Relaxed point defects in SnMg3Li2P4 (P-42m)

Each is one defect in a periodic cell, named by the atoms that it adds and removes. Nearby atoms may have rearranged, and its site needn't be the most stable one. Unless it was free, the lattice is the bulk crystal's, which may come from another functional.

Mg in place of one P atom (Li12Mg19P23Sn6, charge +2, atomic moments summing to 0.3 μB), relaxed in r2SCAN:
60
Lattice="5.9331 -5.9331 5.974 5.9331 -5.9331 -5.974 5.9331 11.8661 0" pbc="T T T"
Li 8.921 0.023 -5.947
P 7.418 1.492 -4.458
P 10.478 4.539 -4.532
Mg 6.093 -5.776 -3.21
Mg 11.872 2.825 -3.064
Mg 8.744 5.914 -3.068
Mg 8.94 0.031 -2.983
Mg 9.309 -6.038 -2.883
Mg 5.792 -2.543 -2.863
P 7.393 -7.296 -1.569
P 4.561 -4.48 -1.574
P 10.416 1.486 -1.473
P 7.388 4.451 -1.489
P 10.478 -4.412 -1.434
P 13.403 -1.47 -1.434
P 7.448 -1.4 -1.429
P 4.397 1.474 -1.393
Li 11.753 -8.909 -0.079
Li 2.951 -0.108 -0.07
Li 14.908 0.041 -0.074
Mg 8.894 2.966 -0.051
Li 11.825 2.983 -0.054
Mg 14.814 2.975 -0.132
Li 8.9 5.883 -0.064
Mg 8.903 8.884 -0.127
Li 5.962 8.962 -0.075
Sn 11.924 -5.897 0.022
Li 8.923 -5.826 -0.018
Li 6.039 -2.948 -0.007
Mg 8.958 -2.913 -0.024
Li 11.927 -2.936 0.032
Li 8.938 0.048 0.032
Sn 11.897 0.004 -0.032
Sn 5.966 0.058 0.022
Li 5.943 2.997 0.024
Sn 5.925 5.955 -0.049
Sn 5.965 -5.898 0.116
Mg 14.849 -2.953 0.063
Mg 3.015 3.014 0.076
P 10.347 -7.386 1.357
P 4.481 -1.519 1.364
P 13.353 1.531 1.372
P 10.386 4.462 1.417
P 7.454 7.414 1.359
P 7.467 -4.401 1.454
P 10.415 -1.444 1.454
P 7.44 1.5 1.483
P 4.495 4.49 1.486
Mg 11.841 2.927 2.932
Mg 8.864 5.93 2.928
Mg 8.9 -5.922 2.962
Mg 5.953 -2.952 2.963
Mg 11.813 -2.966 3.002
Mg 8.914 -0.013 3.01
Mg 6.003 3.019 2.999
P 13.361 4.404 4.369
P 10.336 7.446 4.361
P 10.364 1.51 4.523
P 7.414 -1.526 4.582
Sn 6.057 -5.798 5.755

Mg in place of one P atom (Li12Mg19P23Sn6, charge +4, atomic moments summing to 0.4 μB), relaxed in r2SCAN:
60
Lattice="5.9331 -5.9331 5.974 5.9331 -5.9331 -5.974 5.9331 11.8661 0" pbc="T T T"
Li 8.918 0.077 -5.936
P 10.468 4.532 -4.557
P 7.44 1.517 -4.459
Mg 5.949 -5.91 -3.088
Mg 11.896 2.758 -3.055
Mg 8.678 5.945 -3.057
Mg 8.94 0.015 -2.997
Mg 9.537 -6.297 -2.706
Mg 5.549 -2.337 -2.705
P 7.398 -7.291 -1.575
P 4.559 -4.476 -1.57
P 10.404 1.481 -1.484
P 7.4 4.445 -1.487
P 10.459 -4.399 -1.444
P 13.377 -1.451 -1.446
P 7.452 -1.424 -1.444
P 4.459 1.419 -1.436
Mg 3.172 3.172 -0.241
Li 11.77 -8.84 -0.077
Li 3.016 -0.097 -0.072
Li 14.824 0.059 -0.058
Mg 8.905 2.963 -0.058
Li 11.811 2.986 -0.063
Mg 14.797 2.983 -0.081
Sn 5.934 5.93 -0.05
Li 8.906 5.867 -0.067
Li 5.973 8.885 -0.058
Mg 8.902 8.858 -0.083
Li 8.904 -5.773 -0.005
Sn 11.929 -5.84 0.043
Li 6.083 -2.969 -0.003
Mg 14.823 -2.96 -0.012
Mg 8.969 -2.895 -0.015
Li 11.92 -2.911 0.03
Sn 11.87 0.013 -0.027
Sn 6.02 0.054 0.049
Li 8.945 0.051 0.025
Li 6.005 2.976 0.031
Sn 5.97 -5.893 0.166
P 10.326 -7.349 1.33
P 4.506 -1.547 1.336
P 13.331 1.55 1.377
P 4.479 4.469 1.445
P 10.389 4.463 1.43
P 7.465 7.388 1.362
P 7.479 -4.388 1.461
P 10.414 -1.438 1.463
P 7.458 1.514 1.491
Mg 8.894 -5.884 2.94
Mg 5.99 -2.964 2.943
Mg 11.805 2.912 2.927
Mg 8.852 5.896 2.927
Mg 11.842 -2.95 2.987
Mg 8.93 0.017 2.994
Mg 5.988 3.022 2.984
P 7.447 -7.44 4.4
P 4.431 -4.404 4.402
P 7.365 -1.464 4.534
P 10.387 1.505 4.526
Sn 11.849 5.919 5.671

Mg in place of one P atom (Li12Mg19P23Sn6, charge -2, atomic moments summing to 0.4 μB), loosely relaxed in r2SCAN:
60
Lattice="5.9331 -5.9331 5.974 5.9331 -5.9331 -5.974 5.9331 11.8661 0" pbc="T T T"
P 10.327 4.439 -4.395
Sn 7.619 -4.269 -4.26
Mg 11.732 2.746 -3.145
Mg 11.824 5.89 -3.088
Mg 9.132 -6.192 -2.962
Mg 8.864 -0.12 -3.036
Mg 8.7 5.811 -3.014
Mg 5.658 -2.768 -2.947
P 10.434 -4.544 -1.492
P 7.337 -1.505 -1.47
P 10.359 1.348 -1.478
P 4.507 1.432 -1.543
P 13.22 4.386 -1.483
P 13.383 -1.574 -1.45
P 7.335 4.426 -1.434
P 10.35 7.272 -1.432
Mg 14.809 2.86 -0.158
Mg 3.037 3.01 -0.214
Li 11.808 -9.064 -0.059
Li 8.848 -5.943 -0.062
Mg 8.892 -3.031 -0.115
Li 2.88 -0.1 -0.093
Mg 8.877 2.908 -0.072
Mg 8.732 8.856 -0.096
Sn 11.906 -6.009 -0.031
Li 5.934 -3.057 -0.036
Li 11.925 -3.066 -0.033
Mg 14.971 -2.997 0.047
Li 8.872 -0.063 -0.027
Sn 11.895 -0.095 -0.036
Sn 5.902 -0.022 0.005
Li 14.991 -0.007 0.028
Li 11.807 2.86 -0.006
Li 5.922 2.955 -0.029
Li 8.85 5.841 0.039
Sn 5.911 6.019 -0.004
Sn 11.831 5.847 0.147
P 10.288 -7.404 1.308
P 7.421 -4.476 1.413
P 13.381 -4.525 1.432
P 4.482 -1.626 1.35
P 10.379 -1.571 1.396
P 13.305 1.432 1.403
P 7.401 1.452 1.431
P 4.463 4.443 1.385
P 10.354 4.334 1.481
P 7.455 7.326 1.471
Mg 8.893 -5.987 2.934
Mg 11.898 -3.018 2.947
Mg 8.917 -0.041 2.938
Mg 5.925 2.951 2.95
Mg 5.853 -3.095 2.972
Mg 8.929 5.916 3.026
Mg 11.948 2.945 3.098
P 7.553 -7.463 4.352
P 7.386 -1.507 4.392
P 10.358 1.434 4.457
P 10.376 7.356 4.469
Li 11.721 5.52 5.612
Li 8.9 -0.018 5.893

Sn in place of one P atom (Li12Mg18P23Sn7, charge -1), relaxed in r2SCAN:
60
Lattice="5.9331 -5.9331 5.974 5.9331 -5.9331 -5.974 5.9331 11.8661 0" pbc="T T T"
Sn 5.979 -5.889 -5.902
P 10.343 4.414 -4.529
Sn 7.548 -4.315 -4.234
Mg 11.818 -2.972 -3.006
Mg 8.893 -0.039 -3.003
Mg 5.964 2.97 -3.005
Mg 11.824 2.972 -2.995
Mg 8.915 5.906 -2.998
Mg 9.053 -6.133 -2.899
Mg 5.742 -2.797 -2.899
P 13.323 -1.494 -1.483
P 4.509 1.463 -1.518
P 10.375 1.453 -1.461
P 16.301 1.463 -1.47
P 7.407 4.469 -1.462
P 7.4 10.376 -1.475
P 10.411 -4.487 -1.435
P 7.383 -1.448 -1.431
P 13.319 4.389 -1.428
P 10.332 7.403 -1.429
Mg 3.004 3.013 -0.156
Li 11.857 -8.875 0.004
Li 8.863 -5.928 0.004
Sn 11.878 -5.929 0.025
Li 5.942 -2.994 0.004
Mg 8.885 -2.981 -0.029
Li 11.872 -2.989 -0.007
Mg 14.828 -2.979 -0.025
Li 2.996 -0.001 0.006
Sn 5.949 0.027 0.026
Li 8.887 0.01 -0.001
Sn 11.864 -0.02 -0.01
Li 14.856 -0.027 -0.015
Li 11.866 2.933 0.008
Mg 14.82 2.925 0.005
Li 5.938 2.979 -0.023
Mg 8.9 2.979 -0.018
Sn 11.855 5.924 -0.026
Sn 5.938 5.961 0.002
Li 8.879 5.951 0.011
Li 5.918 8.937 -0.014
Mg 8.872 8.907 0.004
P 10.314 -7.362 1.426
P 7.399 -4.465 1.438
P 4.515 -1.535 1.425
P 10.379 -1.493 1.444
P 4.458 4.467 1.401
P 10.387 4.454 1.448
P 13.373 -4.464 1.459
P 13.333 1.436 1.463
P 7.413 1.521 1.465
P 7.398 7.427 1.475
Mg 8.859 -5.924 2.989
Mg 5.929 -3.013 2.986
Mg 8.9 0.024 2.964
Mg 11.885 2.974 2.979
Mg 8.897 5.944 2.984
P 7.384 -1.428 4.448
P 10.396 1.483 4.49
Li 8.899 0.006 5.942

Sn in place of one Li atom (Li11Mg18P24Sn7, charge +3), loosely relaxed in r2SCAN:
60
Lattice="5.9331 -5.9331 5.974 5.9331 -5.9331 -5.974 5.9331 11.8661 0" pbc="T T T"
P 7.387 -4.526 -4.558
P 10.328 4.425 -4.479
Mg 11.851 -2.958 -2.977
Mg 8.943 0.036 -2.997
Mg 11.879 2.956 -2.976
Mg 8.859 5.939 -2.976
Mg 5.876 -2.837 -2.928
Mg 8.897 -5.932 -2.839
P 4.49 -4.464 -1.497
P 7.489 -1.497 -1.474
P 13.327 -1.493 -1.468
P 10.403 1.492 -1.467
P 16.239 1.495 -1.472
P 13.338 4.445 -1.45
P 10.391 -4.446 -1.449
P 1.451 -1.391 -1.429
P 4.481 1.392 -1.43
P 7.419 4.445 -1.425
Li 5.976 -2.992 -0.05
Li 11.822 -8.877 -0.049
Li 8.898 -5.933 -0.024
Sn 11.865 -5.915 -0.006
Li 14.822 -5.891 0.014
Mg 8.941 -2.963 0.034
Li 11.865 -2.96 -0.015
Mg 14.789 -2.971 0.001
Sn 2.965 0.001 -0.004
Sn 6.175 0.003 0.007
Li 9.006 0.022 0.003
Sn 11.865 -0.001 -0.033
Li 14.724 -0.023 0.003
Sn 17.554 -0.005 0.009
Mg 8.941 2.97 0.003
Li 11.866 2.957 -0.014
Mg 14.788 2.962 0.034
Mg 2.964 3.109 -0.026
Sn 5.932 5.932 -0.004
Li 8.908 5.891 0.015
Sn 11.864 5.912 -0.006
Mg 8.899 8.757 -0.026
Li 5.971 2.985 0.052
Li 5.892 8.878 0.055
P 10.398 -7.425 1.433
P 7.398 -4.442 1.433
P 4.476 -1.407 1.414
P 13.319 -4.468 1.481
P 10.402 -1.461 1.462
P 7.469 1.505 1.495
P 13.328 1.458 1.461
P 4.46 4.46 1.458
P 10.413 4.467 1.483
P 7.404 7.404 1.457
Mg 8.898 -5.932 2.834
Mg 11.971 -2.819 2.903
Mg 11.763 2.818 2.905
Mg 5.986 -3.098 3.047
Mg 8.937 -0.008 2.997
Mg 8.853 5.897 2.978
P 7.372 -1.47 4.475
P 10.38 1.486 4.548

One interstitial Li atom (Li25Mg36P48Sn12, charge +1), relaxed in r2SCAN:
121
Lattice="-5.9331 -11.8661 -5.974 5.9331 -11.8661 5.974 -11.8661 5.9331 5.974" pbc="T T T"
Mg -3.089 -11.869 -2.992
Mg -5.942 -8.894 -2.997
P -1.492 -16.338 -1.452
P -4.471 -13.357 -1.452
P -7.407 -10.394 -1.47
P -10.37 -7.43 -1.488
P -4.455 -7.403 -1.478
P -1.475 -4.451 -1.464
Sn -11.867 -5.933 -0.118
Li -0.014 -20.764 -0.014
Li -2.978 -17.812 -0.001
Sn -0.001 -17.807 0.002
Li -5.945 -14.846 -0.005
Mg -2.981 -14.849 -0.005
Li -0.023 -14.834 -0.004
Li -8.894 -11.876 -0.015
Sn -5.937 -11.867 -0.001
Li -2.967 -11.888 -0.005
Mg -14.836 -8.898 0.028
Li -11.845 -8.9 -0.006
Mg -8.885 -8.915 -0.006
Li -5.919 -8.906 -0.02
Mg -2.963 -8.898 -0.037
Li -8.896 -5.955 -0.004
Li -14.837 -5.911 -0.008
Sn -5.922 -5.935 -0.005
Li -2.963 -5.931 -0.012
Sn -0.001 -5.923 0.001
Mg -8.897 -2.964 0.032
Li -5.933 -2.967 0.009
Mg -2.966 -2.97 -0.003
Li 0 -2.966 0
Sn 0.001 -11.866 0.11
P -1.481 -19.279 1.449
P -7.41 -13.348 1.446
P -10.376 -10.403 1.441
P -4.432 -10.393 1.434
P -7.391 -7.427 1.44
P -1.477 -7.424 1.431
P -16.335 -4.445 1.44
P -4.459 -16.327 1.456
P -1.498 -13.365 1.478
P -13.307 -7.374 1.473
P -10.424 -4.492 1.475
P -4.45 -4.462 1.457
P -7.408 -1.471 1.469
P -1.478 -1.479 1.45
Mg -2.952 -17.791 2.973
Mg -5.923 -14.821 2.972
Mg -0.001 -14.85 3.003
Mg -8.893 -11.881 2.977
Mg -2.983 -11.871 3.002
Mg 2.975 -11.885 2.997
Mg -11.866 -9.023 2.984
Mg -5.91 -8.91 2.976
Mg -0.017 -8.891 2.997
Mg 2.953 -5.951 2.987
Li -11.868 -5.933 2.98
Mg -8.776 -5.938 2.983
Mg -2.966 -5.95 2.978
Mg -5.919 -2.963 2.984
Mg -0.018 -2.977 2.984
Mg -11.865 -2.841 2.983
Mg -8.89 0.02 2.989
Mg -2.967 -0.005 2.977
P -7.433 -16.304 4.483
P -1.492 -16.324 4.536
P -4.46 -13.358 4.538
P 1.473 -13.352 4.515
P -10.396 -13.341 4.507
P -7.406 -10.39 4.493
P -1.486 -10.396 4.51
P 4.45 -10.393 4.51
P -10.425 -7.375 4.495
P -4.457 -7.413 4.513
P 1.47 -7.418 4.518
P -13.307 -4.492 4.488
P -1.484 -4.468 4.507
P -7.397 -4.446 4.522
P -10.375 -1.457 4.525
P -4.452 -1.479 4.513
P -7.412 1.499 4.533
Mg -8.897 -8.899 5.941
Mg -8.915 -14.82 5.968
Li -5.958 -14.83 5.969
Li -8.907 -11.852 5.955
Sn -5.935 -11.856 5.969
Li -2.967 -11.865 5.982
Sn -0.004 -11.872 5.966
Li 2.96 -11.87 5.971
Sn 5.924 -11.87 5.966
Li -5.935 -8.9 5.964
Mg -2.97 -8.903 5.969
Li -0.007 -8.908 5.97
Mg 2.957 -8.91 5.972
Li -8.895 -5.91 5.973
Sn -5.927 -5.938 5.975
Li -2.968 -5.937 5.965
Sn -0.005 -5.939 5.971
Li -11.843 -2.961 5.97
Mg -8.886 -2.953 5.968
Li -5.922 -2.964 5.975
Mg -2.967 -2.977 5.966
Li -8.896 0.016 5.983
Sn -5.933 -0.007 5.962
P -7.427 -13.326 7.414
P -10.393 -10.369 7.41
P -4.459 -10.385 7.431
P 1.471 -10.399 7.427
P -7.422 -7.414 7.412
P -1.48 -7.416 7.424
P -4.457 -4.46 7.43
P -7.407 -1.473 7.427
P -10.392 1.477 7.443
P -10.369 -4.435 7.456
Mg -0.01 -8.916 8.942
Mg -2.979 -5.951 8.943
Mg -8.905 -11.843 8.95
Mg -5.932 -8.896 8.958
Mg -5.938 -2.973 8.955
P -4.444 -7.412 10.504

One Li vacancy (Li23Mg36P48Sn12, charge -1), relaxed in r2SCAN:
119
Lattice="-5.9331 -11.8661 -5.974 5.9331 -11.8661 5.974 -11.8661 5.9331 5.974" pbc="T T T"
P -4.491 -10.346 -4.462
Mg -2.97 -17.789 -2.985
Mg -11.856 -8.898 -2.967
Mg -5.968 -8.897 -2.98
Mg -2.967 -5.96 -2.982
P -1.464 -16.324 -1.457
P -4.453 -13.334 -1.474
P -1.48 -10.392 -1.469
P -7.429 -10.387 -1.444
P -10.42 -7.396 -1.433
P -4.476 -7.411 -1.443
P -1.5 -4.475 -1.446
Li 0 -20.77 0.028
Sn -5.934 -17.802 0.016
Li -2.963 -17.792 0
Sn 0.001 -17.812 0.006
Mg -8.899 -14.839 0.022
Li -5.925 -14.829 -0.006
Mg -2.962 -14.827 -0.019
Li 0.004 -14.837 0.008
Sn -11.867 -11.859 0.003
Li -8.896 -11.868 0.01
Sn -5.93 -11.866 -0.01
Li -2.968 -11.863 -0.028
Sn -0.001 -11.861 0
Li -11.869 -8.897 0.028
Mg -8.921 -8.893 0.004
Li -5.947 -8.9 0.01
Mg -2.968 -8.903 -0.006
Li -0.004 -8.899 -0.001
Mg -14.833 -8.792 0.008
Sn -17.687 -5.933 0.007
Sn -11.98 -5.933 0.006
Li -8.943 -5.93 0.009
Sn -5.945 -5.929 0.015
Li -2.98 -5.936 0.012
Sn 0 -5.927 0.016
Mg -8.912 -2.97 0.029
Li -5.933 -2.963 0.01
Mg -2.954 -2.961 0.024
P -4.441 -16.316 1.445
P -1.447 -1.464 1.449
P -1.498 -19.263 1.464
P -7.395 -13.345 1.456
P -1.478 -13.341 1.453
P -10.373 -10.408 1.469
P -4.456 -10.387 1.456
P -13.311 -7.451 1.507
P -7.422 -7.407 1.468
P -1.482 -7.413 1.463
P -10.419 -4.468 1.454
P -4.459 -4.454 1.475
P -7.405 -1.47 1.468
Mg -14.831 -5.932 2.879
Mg -2.994 -17.803 3.003
Mg -11.873 -14.834 3.007
Mg -5.9 -14.828 2.988
Mg -0.001 -14.835 2.995
Mg -8.898 -11.894 2.997
Mg -2.959 -11.858 2.987
Mg -11.838 -8.905 2.993
Mg -5.937 -8.902 2.995
Mg 0.003 -8.896 2.995
Mg -8.923 -5.921 2.989
Mg -2.966 -5.938 3.005
Mg -11.859 -2.967 2.983
Mg -5.934 -2.964 3.004
Mg -0.008 -2.965 2.983
Mg -8.896 0.011 3.002
Mg -2.946 -0.017 2.985
Mg -8.899 -17.802 3.109
P -7.376 -16.278 4.472
P -1.488 -16.316 4.531
P -10.381 -13.366 4.538
P -4.434 -13.33 4.526
P 1.484 -13.345 4.527
P -7.411 -10.401 4.523
P -1.472 -10.383 4.528
P 4.483 -10.401 4.535
P -10.379 -7.41 4.537
P -4.456 -7.412 4.535
P 1.477 -7.407 4.525
P -7.413 -4.456 4.528
P -1.48 -4.459 4.53
P -10.391 -1.469 4.528
P -4.452 -1.479 4.53
P -7.418 1.495 4.532
Mg -8.899 -14.948 5.981
Li -5.933 -14.838 5.958
Li -8.9 -11.899 5.981
Sn -5.932 -11.879 5.986
Li -2.961 -11.859 5.983
Sn 0.013 -11.864 5.983
Li 3.009 -11.865 5.98
Mg -8.899 -8.912 5.983
Li -5.935 -8.904 5.981
Mg -2.961 -8.895 5.999
Li 0.004 -8.893 5.991
Mg 2.98 -8.906 5.966
Li -8.899 -5.933 5.984
Sn -5.931 -5.93 5.993
Li -2.966 -5.932 6.016
Mg -8.899 -2.958 5.984
Li -5.93 -2.967 5.992
Li -8.9 0.033 5.982
Li -11.866 2.969 5.961
P -7.419 -13.365 7.424
P -10.388 -10.399 7.442
P -4.461 -10.391 7.441
P 1.49 -10.389 7.438
P -7.419 -7.413 7.43
P -10.387 -4.453 7.44
P -7.41 -1.47 7.437
P -10.382 1.494 7.431
P -1.475 -7.403 7.458
P -4.453 -4.462 7.46
Mg -5.961 -8.911 8.972
Mg -8.879 -5.924 8.977
P -4.49 -7.454 10.453
